Relaxed structures: R3m InSe(0001) on Pnma SrCaSn(100)

7 cells of InSe(0001) on 2 of SrCaSn(100), with [5-4-10] along [010]; the film is strained by +4.2% and −3.4% in the plane and −0.2% along its normal. The learned potential PET-MAD placed the film on the substrate, for up to three pairs of terminations. DFT then relaxed up to 6 Å on each side of the interface, with the rest of the substrate held and the rest of the film rigid, and the same atoms of each slab alone.

The interface (24 Ca, 42 In, 42 Se, 24 Sn and 24 Sr atoms), relaxed in r2SCAN+rVV10:
156
Lattice="-10.2823 0 0 -5.1412 -9.6068 0 0 0 64" pbc="T T F"
Sr -8.998 -1.722 7.565
Sr -3.857 -1.722 7.565
Ca -9.001 -5.647 8.2
Ca -3.86 -5.647 8.2
Sn -11.567 -3.657 8.819
Sn -6.426 -3.657 8.819
Sn -14.139 -8.509 9.411
Sn -8.998 -8.509 9.411
Ca -6.425 -0.55 10.056
Ca -1.284 -0.55 10.056
Sr -11.566 -6.521 11.025
Sr -6.425 -6.521 11.025
Sr -8.994 -3.029 11.455
Sr -3.853 -3.029 11.455
Ca -14.139 -8.912 12.565
Ca -8.998 -8.912 12.565
Sn -6.426 -1.053 13.266
Sn -1.285 -1.053 13.266
Sn -8.997 -5.856 13.499
Sn -3.856 -5.856 13.499
Ca -11.568 -4.123 14.232
Ca -6.426 -4.123 14.232
Sr -11.568 -7.855 15.305
Sr -6.426 -7.855 15.305
Sr -8.997 -1.752 15.669
Sr -3.856 -1.752 15.669
Ca -8.997 -5.484 16.742
Ca -3.856 -5.484 16.742
Sn -11.568 -3.751 17.474
Sn -6.426 -3.751 17.474
Sn -14.138 -8.554 17.708
Sn -8.997 -8.554 17.708
Ca -6.426 -0.68 18.441
Ca -1.285 -0.68 18.441
Sr -11.568 -6.555 19.514
Sr -6.426 -6.555 19.514
Sr -8.997 -3.052 19.877
Sr -3.856 -3.052 19.877
Ca -14.138 -8.927 20.95
Ca -8.997 -8.927 20.95
Sn -6.426 -1.053 21.683
Sn -1.285 -1.053 21.683
Sn -8.997 -5.856 21.916
Sn -3.856 -5.856 21.916
Ca -11.568 -4.123 22.649
Ca -6.426 -4.123 22.649
Sr -11.568 -7.855 23.722
Sr -6.426 -7.855 23.722
Sr -8.997 -1.752 24.086
Sr -3.856 -1.752 24.086
Ca -8.997 -5.484 25.159
Ca -3.856 -5.484 25.159
Sn -11.568 -3.751 25.892
Sn -6.426 -3.751 25.892
Sn -14.138 -8.554 26.125
Sn -8.997 -8.554 26.125
Ca -6.423 -0.696 26.835
Ca -1.291 -0.7 26.814
Sr -11.558 -6.528 27.982
Sr -6.442 -6.521 28
Sr -8.982 -3.109 28.418
Sr -3.884 -3.093 28.426
Ca -14.129 -9.03 29.314
Ca -9.006 -9.021 29.391
Sn -1.276 -1.132 29.943
Sn -6.438 -1.101 30.001
Sn -8.992 -5.93 30.434
Sn -3.888 -5.906 30.413
Ca -11.546 -3.984 31.36
Ca -6.474 -3.924 31.506
Sr -6.314 -7.928 31.887
Sr -11.658 -7.778 31.922
Se -4.557 -3.811 34.077
Se -8.182 -2.516 34.086
Se -1.583 -1.061 34.121
Se -14.118 -7.993 34.185
Se -11.188 -5.237 34.186
Se -10.394 -9.323 34.312
Se -7.444 -6.538 34.406
In -3.229 -5.692 35.46
In -10.448 -2.925 35.463
In -3.813 -1.642 35.491
In -7.596 -0.297 35.498
In -6.086 -8.529 35.625
In -9.771 -7.072 35.576
In -6.752 -4.203 35.564
In -3.049 -5.672 38.293
In -6.708 -4.292 38.343
In -10.379 -2.929 38.299
In -3.773 -1.558 38.303
In -7.446 -0.195 38.309
In -5.967 -8.431 38.377
In -9.657 -7.044 38.353
Se -10.323 -9.3 39.566
Se -13.996 -7.928 39.566
Se -7.386 -6.556 39.566
Se -11.058 -5.183 39.566
Se -4.448 -3.811 39.566
Se -8.12 -2.438 39.566
Se -1.51 -1.066 39.566
Se -8.097 -8.836 42.675
Se -11.769 -7.463 42.675
Se -5.159 -6.091 42.675
Se -8.831 -4.718 42.675
Se -2.221 -3.346 42.675
Se -5.893 -1.974 42.675
Se -9.565 -0.601 42.675
In -10.358 -9.329 43.932
In -14.03 -7.956 43.932
In -7.42 -6.584 43.932
In -11.093 -5.211 43.932
In -4.482 -3.839 43.932
In -8.155 -2.466 43.932
In -1.545 -1.094 43.932
In -10.378 -9.332 46.722
In -14.05 -7.959 46.722
In -7.44 -6.587 46.722
In -11.112 -5.215 46.722
In -4.502 -3.842 46.722
In -8.174 -2.47 46.722
In -1.564 -1.097 46.722
Se -8.12 -8.843 47.979
Se -11.792 -7.471 47.979
Se -5.182 -6.098 47.979
Se -8.855 -4.726 47.979
Se -2.245 -3.353 47.979
Se -5.917 -1.981 47.979
Se -9.589 -0.609 47.979
Se -5.893 -8.378 51.088
Se -9.565 -7.006 51.088
Se -13.238 -5.633 51.088
Se -6.628 -4.261 51.088
Se -10.3 -2.889 51.088
Se -3.69 -1.516 51.088
Se -7.362 -0.144 51.088
In -8.155 -8.871 52.345
In -11.827 -7.499 52.345
In -5.217 -6.126 52.345
In -8.889 -4.754 52.345
In -2.279 -3.381 52.345
In -5.951 -2.009 52.345
In -9.624 -0.637 52.345
In -8.148 -8.865 55.136
In -11.82 -7.492 55.136
In -5.21 -6.12 55.136
In -8.882 -4.748 55.136
In -2.272 -3.375 55.136
In -5.944 -2.003 55.136
In -9.617 -0.63 55.136
Se -5.89 -8.377 56.396
Se -9.562 -7.005 56.396
Se -13.235 -5.633 56.396
Se -6.625 -4.26 56.396
Se -10.297 -2.888 56.396
Se -3.687 -1.515 56.396
Se -7.359 -0.143 56.396

The strained slab of R3m InSe(0001) alone (42 In and 42 Se atoms), relaxed in r2SCAN+rVV10:
84
Lattice="-10.2823 0 0 -5.1412 -9.6068 0 0 0 35.84" pbc="T T F"
Se -10.379 -9.279 6.852
Se -14.05 -7.907 6.852
Se -7.442 -6.534 6.852
Se -11.113 -5.162 6.852
Se -4.503 -3.789 6.853
Se -8.176 -2.417 6.852
Se -1.565 -1.044 6.852
In -6.027 -8.396 8.111
In -9.7 -7.024 8.111
In -3.09 -5.652 8.111
In -6.763 -4.279 8.111
In -10.435 -2.907 8.111
In -3.825 -1.534 8.11
In -7.497 -0.163 8.111
In -6.031 -8.4 10.904
In -9.703 -7.027 10.903
In -3.093 -5.655 10.904
In -6.765 -4.282 10.904
In -10.437 -2.91 10.903
In -3.827 -1.538 10.903
In -7.5 -0.165 10.903
Se -10.381 -9.28 12.159
Se -14.053 -7.908 12.159
Se -7.443 -6.536 12.159
Se -11.115 -5.163 12.159
Se -4.505 -3.791 12.159
Se -8.178 -2.418 12.159
Se -1.567 -1.046 12.159
Se -8.154 -8.816 15.267
Se -11.826 -7.443 15.267
Se -5.216 -6.071 15.267
Se -8.888 -4.699 15.267
Se -2.278 -3.326 15.267
Se -5.95 -1.954 15.267
Se -9.623 -0.581 15.267
In -10.416 -9.309 16.524
In -14.088 -7.936 16.524
In -7.478 -6.564 16.524
In -11.15 -5.191 16.524
In -4.54 -3.819 16.524
In -8.212 -2.447 16.524
In -1.602 -1.074 16.524
In -10.435 -9.312 19.315
In -14.107 -7.939 19.315
In -7.497 -6.567 19.315
In -11.17 -5.195 19.315
In -4.559 -3.822 19.315
In -8.232 -2.45 19.315
In -1.622 -1.077 19.315
Se -8.178 -8.823 20.572
Se -11.85 -7.451 20.572
Se -5.24 -6.078 20.572
Se -8.912 -4.706 20.572
Se -2.302 -3.333 20.572
Se -5.974 -1.961 20.572
Se -9.646 -0.589 20.572
Se -5.95 -8.358 23.68
Se -9.623 -6.986 23.68
Se -3.013 -5.613 23.68
Se -6.685 -4.241 23.68
Se -10.357 -2.869 23.68
Se -3.747 -1.496 23.68
Se -7.419 -0.124 23.68
In -8.212 -8.851 24.937
In -11.884 -7.479 24.937
In -5.274 -6.106 24.937
In -8.947 -4.734 24.937
In -2.337 -3.361 24.937
In -6.009 -1.989 24.937
In -9.681 -0.617 24.937
In -8.205 -8.845 27.728
In -11.877 -7.473 27.728
In -5.267 -6.1 27.728
In -8.939 -4.728 27.728
In -2.329 -3.355 27.728
In -6.002 -1.983 27.728
In -9.674 -0.611 27.728
Se -5.948 -8.357 28.988
Se -9.62 -6.985 28.988
Se -3.01 -5.613 28.988
Se -6.682 -4.24 28.988
Se -10.354 -2.868 28.988
Se -3.744 -1.495 28.988
Se -7.417 -0.123 28.988
